YNi3Al2 (Cmmm)

This crystal was built from YNi3Ga2 (Cmmm; itself a constructed crystal) by replacing Ga by Al.

Method
Structure relaxed by r2SCAN in our DFT code. Relaxed separately: PBEsol (our DFT code).

Computing times, on virtual CPUs of a shared Intel Xeon server
Method | k-points | One run
r2SCAN (our DFT code) | 9×9×10 | 2.4 min on 1 CPU
PBEsol (our DFT code) | 9×9×10 | 84 s on 1 CPU
LAK (VASP) | 9×9×10 | not given
r2SCAN-L (VASP) | 9×9×10 | not given
HSE06 (our DFT code) | 7×7×8 | 86 s on 4 CPUs
HISS (our DFT code) | 7×7×8 | 1.9 min on 4 CPUs
PBEsol+DMFT (w2dynamics) | 8×8×8 | not given
One run is the wall time to compute the 6-atom cell from scratch, at fixed geometry with those k-points, plus any analysis of its bands, orbitals and charges, which differs between methods. DMFT's k-points and times are for primitive cells, which can have fewer atoms, and one run covers its bands and all the iterations of its loop.

The properties listed below are for a state with no moment on Ni. The plasma energy is the unscreened one, from the bands' slopes on the Fermi surface, which was sampled on a fine grid of its own, and not on the k-mesh. It is not the plasmon's energy, which is shifted by transitions between bands. Among metals that have been measured, Drude fits to optical data mostly come within 10% of such values for simple and noble metals. They are up to about 40% lower for transition metals and their compounds, and lower still for strongly correlated ones. The mean over directions is a root mean square. The resistivity is only the part that phonons cause in a perfect, ordered crystal, by the Boltzmann equation with harmonic phonons and no thermal expansion. In tests, half of 74 compounds measured 1.1 to 2 times r2SCAN's value, or 1.2 to 2.1 times PBEsol's, in part from their defects. A quarter measured more, carbides often several times as much, and a few about a third less than was computed. The mean over directions is the inverse of the mean conductivity, and is near a polycrystal's value.

Structure
The crystal is orthorhombic (Cmmm). Its primitive cell in extended XYZ format, in Å:
6
Lattice="2.575 -4.2557 0 2.575 4.2557 0 0 0 4.0259" pbc="T T T"
Ni 2.575 0 2.013
Ni 2.575 -1.432 0
Ni 2.575 1.432 0
Al 1.288 2.128 2.013
Al 1.288 -2.128 2.013
Y 0 0 0

Properties
Method | Formation energy (eV/atom) | Volume per atom (Å³) | Resistivity from phonons at 300 K (mean over directions), in μΩ cm | Drude plasma energy (mean over directions), in eV
r2SCAN | −0.586 | 14.71 | 15.7 | 5.17
PBEsol | −0.589 | 14.51 | 16.2 | 5.04

It has no band gap in r2SCAN. It has none in HSE06 or HISS either. Dynamical mean-field theory (PBEsol+DMFT in w2dynamics; U = 8.5 eV and J = 0.93 eV on Ni d) describes the paramagnet at 600 K. Such results depend on U and J. The paramagnet is a Fermi liquid. It has a mass enhancement of 1.2 and no large unscreened d moment.

Stability
At 0 K, r2SCAN finds no imaginary vibration in a supercell of 72 atoms.